Relaxed surfaces of AlLiSi (F-43m)

Miller indices refer to the conventional cell with roughly a = 5.9 Å. A slab's termination, or an adsorbate's site, needn't be the most stable one. Unless it was free, the lattice is the bulk crystal's, which may come from another functional.

A (111) slab (5 Al, 5 Li and 5 Si atoms), relaxed in r2SCAN with the first 7 atoms held:
15
Lattice="4.1843 0 0 -2.0922 3.6237 0 0 0 29.4342" pbc="T T F"
Si 0 0 11.301
Al 0 2.416 12.155
Li 0 0 13.863
Si 0 2.416 14.717
Al 2.092 1.208 15.571
Li 0 2.416 17.279
Si 2.092 1.208 18.134
Li 0 2.416 6.803
Si 2.092 1.208 7.837
Al 0 0 8.679
Li 2.092 1.208 10.38
Al 0 0 18.986
Li 2.092 1.208 20.631
Si 0 0 21.677
Al 0 2.416 22.164

A (110) slab (7 Al, 7 Li and 7 Si atoms), relaxed in r2SCAN:
21
Lattice="4.1843 0 0 0 5.9175 0 0 0 26.613" pbc="T T F"
Li 0 3.062 6.681
Si 2.092 1.477 6.948
Al 0 0.331 7.478
Al 2.092 2.869 9.069
Si 0 4.346 9.085
Li 2.092 5.831 9.182
Si 2.092 1.449 11.215
Li 0 2.924 11.208
Al 0 5.889 11.214
Al 2.092 2.906 13.307
Si 0 4.393 13.307
Li 2.092 5.883 13.307
Si 2.092 1.449 15.398
Li 0 2.924 15.405
Al 0 5.889 15.399
Li 2.092 5.831 17.431
Al 2.092 2.869 17.544
Si 0 4.346 17.528
Al 0 0.331 19.135
Si 2.092 1.477 19.665
Li 0 3.062 19.932

A (331) slab (10 Al, 10 Li and 10 Si atoms), relaxed in r2SCAN with the first 12 atoms held:
30
Lattice="4.1843 0 0 2.0922 9.1196 0 0 0 26.957" pbc="T T F"
Li 4.184 3.84 11.103
Si 2.092 2.4 11.442
Al 4.184 0.96 11.782
Li 2.092 7.2 12.46
Si 4.184 5.76 12.8
Al 2.092 4.32 13.139
Li 2.092 1.44 13.818
Si 0 0 14.157
Al 4.184 7.68 14.497
Li 4.184 4.8 15.175
Si 2.092 3.36 15.515
Al 4.184 1.92 15.854
Li 4.184 3.102 6.747
Si 2.092 1.516 7.286
Al 4.184 0.521 8.045
Li 2.092 6.198 8.135
Si 4.184 4.796 8.724
Al 2.092 3.38 9.041
Li 2.092 0.481 9.78
Si 2.092 8.129 10.066
Al 4.184 6.679 10.347
Li 2.092 8.071 16.446
Si 4.184 6.646 16.97
Al 2.092 5.209 17.314
Li 2.092 2.421 17.856
Al 4.184 8.742 18.219
Si 4.184 0.904 18.321
Al 4.184 3.103 19.503
Li 4.184 5.941 19.625
Si 2.092 4.347 19.712

A (211) slab (20 Al, 20 Li and 20 Si atoms), relaxed in r2SCAN with the first 24 atoms held:
60
Lattice="8.3687 0 0 0 10.2495 0 0 0 24.9312" pbc="T T F"
Al 2.092 0 10.654
Al 6.277 0 10.654
Li 2.092 5.125 10.654
Li 6.277 5.125 10.654
Si 2.092 7.687 10.654
Si 6.277 7.687 10.654
Li 0 1.708 11.862
Li 4.184 1.708 11.862
Si 0 4.271 11.862
Si 4.184 4.271 11.862
Al 0 6.833 11.862
Al 4.184 6.833 11.862
Si 2.092 0.854 13.07
Si 6.277 0.854 13.07
Al 2.092 3.416 13.07
Al 6.277 3.416 13.07
Li 2.092 8.541 13.07
Li 6.277 8.541 13.07
Al 0 0 14.277
Al 4.184 0 14.277
Li 0 5.125 14.277
Li 4.184 5.125 14.277
Si 0 7.687 14.277
Si 4.184 7.687 14.277
Li 0.004 5.062 6.782
Li 4.192 5.059 6.79
Si 0.065 7.638 6.943
Si 4.126 7.635 6.959
Al 4.958 9.799 7.388
Al 7.587 9.795 7.381
Li 2.094 1.691 8.005
Li 6.277 1.876 8.078
Si 2.093 4.271 8.226
Si 6.284 4.369 8.234
Al 2.092 6.799 8.205
Al 6.284 6.917 8.163
Si 4.189 0.867 9.421
Si 8.365 0.859 9.42
Al 4.195 3.473 9.378
Al 8.364 3.468 9.373
Li 0.048 8.431 9.493
Li 4.137 8.439 9.504
Li 1.988 1.713 15.472
Li 6.38 1.712 15.474
Si 2.053 4.302 15.59
Si 6.314 4.301 15.59
Al 2.161 6.914 15.576
Al 6.208 6.911 15.572
Al 4.184 3.329 16.302
Li 4.183 8.731 16.347
Si 0 0.727 16.842
Si 4.183 0.943 16.775
Al 0 3.378 16.836
Li -0.001 8.11 17.165
Al 2.183 9.932 17.543
Al 6.185 9.933 17.543
Si 5.517 7.615 18.047
Li 1.8 5.258 18.097
Li 6.567 5.256 18.095
Si 2.853 7.614 18.051
